Relaxed crystal structures

Mg2Be3(PO4)3(OH)·6H2O (P63), relaxed in r2SCAN:
{"group": "P6_3", "cell": {"a": 9.919, "c": 8.091}, "sites": [["Mg", "2b", "1/3", "2/3", 0.0007], ["Mg", "2b", "1/3", "2/3", 0.3542], ["Be", "6c", 0.078, 0.1948, 0.8262], ["H", "2a", 0, 0, 0.5001], ["H", "6c", 0.0707, 0.4647, 0.8863], ["H", "6c", 0.0792, 0.6236, 0.8306], ["H", "6c", 0.1178, 0.3975, 0.5119], ["H", "6c", 0.1602, 0.5365, 0.629], ["P", "6c", 0.125, 0.3146, 0.1495], ["O", "2a", 0, 0, 0.3803], ["O", "6c", 0.0048, 0.7397, 0.7817], ["O", "6c", 0.012, 0.7998, 0.1655], ["O", "6c", 0.0554, 0.2893, 0.9742], ["O", "6c", 0.1401, 0.5702, 0.8447], ["O", "6c", 0.164, 0.5099, 0.5134], ["O", "6c", 0.2411, 0.4874, 0.1741]]}

Mg3(PO4)2 (P21/c), relaxed in r2SCAN:
{"group": "P2_1/n", "cell": {"a": 7.609, "b": 8.209, "c": 5.084, "beta": 94.06}, "sites": [["Mg", "4e", 0.6076, 0.1435, 0.0957], ["Mg", "2d", 0, 0, 0.5], ["P", "4e", 0.199, 0.1952, 0.0353], ["O", "4e", 0.0584, 0.1449, 0.8183], ["O", "4e", 0.1234, 0.1989, 0.3061], ["O", "4e", 0.2606, 0.3645, 0.943], ["O", "4e", 0.355, 0.0752, 0.0472]]}

MgP2O6 (C2/c), relaxed in r2SCAN:
{"group": "C2/c", "cell": {"a": 11.749, "b": 8.26, "c": 9.983, "beta": 119.02}, "sites": [["Mg", "4e", 0, 0.9473, 0.25], ["Mg", "4c", 0.25, 0.25, 0], ["P", "8f", 0.9912, 0.2617, 0.0232], ["P", "8f", 0.1971, 0.5097, 0.1966], ["O", "8f", 0.0493, 0.2411, 0.9186], ["O", "8f", 0.9711, 0.1191, 0.0967], ["O", "8f", 0.0758, 0.3929, 0.1516], ["O", "8f", 0.8556, 0.3539, 0.9335], ["O", "8f", 0.2984, 0.4191, 0.1754], ["O", "8f", 0.2332, 0.5795, 0.3474]]}

MgBe2(PO4)2 (R3), relaxed in r2SCAN:
{"group": "R3", "cell": {"a": 12.99, "c": 8.599}, "sites": [["Mg", "9b", 0.1902, 0.9871, 0.408], ["Be", "9b", 0.1945, 0.9996, 0.062], ["Be", "9b", 0.7979, 0.0165, 0.5781], ["P", "9b", 0.1964, 0.9823, 0.7389], ["P", "9b", 0.7979, 0.0041, 0.2289], ["O", "9b", 0.2264, 0.106, 0.6857], ["O", "9b", 0.3182, 0.9837, 0.7375], ["O", "9b", 0.1391, 0.9468, 0.8965], ["O", "9b", 0.1171, 0.897, 0.6068], ["O", "9b", 0.7916, 0.8813, 0.2077], ["O", "9b", 0.6747, -0.013, 0.2363], ["O", "9b", 0.874, 0.089, 0.1048], ["O", "9b", 0.8614, 0.0491, 0.3924]]}

MgBeSiO4 (R3), no spin, relaxed in r2SCAN:
{"group": "R3", "cell": {"a": 13.137, "c": 8.807}, "sites": [["Mg", "9b", 0.1897, 0.9831, 0.408], ["Mg", "9b", 0.8125, 0.0237, 0.8996], ["Be", "9b", 0.1964, 0.9913, 0.0733], ["Be", "9b", 0.8045, 0.02, 0.5704], ["Si", "9b", 0.1963, 0.9787, 0.7396], ["Si", "9b", 0.8016, 0.007, 0.2376], ["O", "9b", 0.2187, 0.1118, 0.7094], ["O", "9b", 0.3236, 0.9859, 0.7397], ["O", "9b", 0.1315, 0.9359, 0.9047], ["O", "9b", 0.1159, 0.895, 0.6], ["O", "9b", 0.7892, 0.8789, 0.2142], ["O", "9b", 0.6701, 0.9895, 0.2384], ["O", "9b", 0.8779, 0.091, 0.0977], ["O", "9b", 0.8658, 0.06, 0.4015]]}

Mg4Be6O(PO4)6 (P23), relaxed in r2SCAN:
{"group": "P23", "cell": {"a": 7.92}, "sites": [["Mg", "4e", 0.1532, 0.1532, 0.1532], ["Be", "6g", 0.2544, 0, 0.5], ["P", "6h", 0.253, 0.5, 0], ["O", "1a", 0, 0, 0], ["O", "12j", 0.1298, 0.1374, 0.4061], ["O", "12j", 0.6458, 0.6376, 0.9147]]}

MgBe2(PO4)2 (P21/c), relaxed in r2SCAN:
{"group": "P2_1/a", "cell": {"a": 8.365, "b": 8.044, "c": 7.889, "beta": 89.81}, "sites": [["Mg", "4e", 0.4223, 0.079, 0.2506], ["Be", "4e", 0.2694, 0.4172, 0.4261], ["Be", "4e", 0.0302, 0.2217, 0.9208], ["P", "4e", 0.2665, 0.4145, 0.0706], ["P", "4e", 0.0329, 0.2258, 0.5718], ["O", "4e", 0.1484, 0.0749, 0.9602], ["O", "4e", 0.1485, 0.0867, 0.5351], ["O", "4e", 0.1357, 0.3965, 0.9324], ["O", "4e", 0.1258, 0.3943, 0.5667], ["O", "4e", 0.3891, 0.2698, 0.0704], ["O", "4e", 0.4062, 0.2673, 0.4277], ["O", "4e", 0.552, 0.7135, 0.2587], ["O", "4e", 0.174, 0.4067, 0.2421]]}

MgBe2(PO4)2 (C2/c), relaxed in r2SCAN:
{"group": "C2/c", "cell": {"a": 7.745, "b": 5.03, "c": 15.093, "beta": 104.06}, "sites": [["Mg", "4e", 0, 0.5709, 0.25], ["Be", "8f", 0.0262, 0.8318, 0.0573], ["P", "8f", 0.2065, 0.352, 0.1172], ["O", "8f", 0.0953, 0.1432, 0.0498], ["O", "8f", 0.161, 0.3312, 0.2085], ["O", "8f", 0.407, 0.2741, 0.1317], ["O", "8f", 0.1788, 0.6223, 0.0722]]}

Mg2Be3(PO4)3(OH) (Ccc2), relaxed in r2SCAN:
{"group": "Ccc2", "cell": {"a": 11.207, "b": 11.294, "c": 8.167}, "sites": [["Mg", "8d", 0.0902, 0.2511, 0], ["Be", "4a", 0, 0, 0.0779], ["Be", "8d", 0.1278, 0.3802, 0.3293], ["H", "4c", 0.25, 0.25, 0.7892], ["P", "4b", 0, 0.5, 0.0827], ["P", "8d", 0.1247, 0.1238, 0.325], ["O", "4c", 0.25, 0.25, 0.9071], ["O", "8d", 0.0223, 0.39, 0.4705], ["O", "8d", 0.0241, 0.1161, 0.4571], ["O", "8d", 0.1045, 0.2483, 0.2435], ["O", "8d", 0.1099, 0.4725, 0.1835], ["O", "8d", 0.1107, 0.034, 0.1887], ["O", "8d", 0.2441, 0.1149, 0.4082]]}

MgBe2(PO4)2 (P21/c), relaxed in r2SCAN:
{"group": "P2_1/n", "cell": {"a": 6.984, "b": 7.984, "c": 4.698, "beta": 97.95}, "sites": [["Mg", "2d", 0, 0, 0.5], ["Be", "4e", 0.6135, 0.1117, 0.056], ["P", "4e", 0.1938, 0.2068, 0.0331], ["O", "4e", 0.0259, 0.1297, 0.8467], ["O", "4e", 0.1456, 0.2365, 0.3383], ["O", "4e", 0.2424, 0.3708, 0.8786], ["O", "4e", 0.3718, 0.084, 0.0564]]}

MgBe2(PO4)2 (P-3), relaxed in r2SCAN:
{"group": "P-3", "cell": {"a": 4.705, "c": 6.724}, "sites": [["Mg", "1a", 0, 0, 0], ["P", "2d", "1/3", "2/3", 0.2718], ["Be", "2d", "1/3", "2/3", 0.7254], ["O", "2d", "1/3", "2/3", 0.4932], ["O", "6g", 0.3587, 0.3719, 0.1888]]}

MgBe2(PO4)2 (P-31c), relaxed in r2SCAN:
{"group": "P-31c", "cell": {"a": 4.702, "c": 13.475}, "sites": [["Mg", "2a", 0, 0, 0.25], ["P", "4f", "1/3", "2/3", 0.3862], ["Be", "4f", "1/3", "2/3", 0.6127], ["O", "4f", "1/3", "2/3", 0.4966], ["O", "12i", 0.3589, 0.3719, 0.3447]]}

MgBe2(PO4)2 (P-3c1), relaxed in r2SCAN:
{"group": "P-3c1", "cell": {"a": 4.683, "c": 13.843}, "sites": [["Mg", "2a", 0, 0, 0.25], ["P", "4d", "1/3", "2/3", 0.3891], ["Be", "4d", "1/3", "2/3", 0.6094], ["O", "4d", "1/3", "2/3", 0.4966], ["O", "12g", 0.3584, 0.371, 0.3484]]}

MgBe2(PO4)2 (C2/c), relaxed in PBE0:
{"group": "C2/c", "cell": {"a": 7.774, "b": 5.035, "c": 15.127, "beta": 103.94}, "sites": [["Mg", "4e", 0, 0.5749, 0.25], ["Be", "8f", 0.0235, 0.8323, 0.0571], ["P", "8f", 0.2039, 0.3526, 0.1167], ["O", "8f", 0.0949, 0.1423, 0.0499], ["O", "8f", 0.1582, 0.3343, 0.2076], ["O", "8f", 0.4038, 0.2776, 0.1314], ["O", "8f", 0.1742, 0.6216, 0.0718]]}

MgBe2(PO4)2 (P-3), relaxed in PBE0:
{"group": "P-3", "cell": {"a": 4.705, "c": 6.739}, "sites": [["Mg", "1a", 0, 0, 0], ["P", "2d", "1/3", "2/3", 0.2724], ["Be", "2d", "1/3", "2/3", 0.7244], ["O", "2d", "1/3", "2/3", 0.493], ["O", "6g", 0.3596, 0.3731, 0.1898]]}
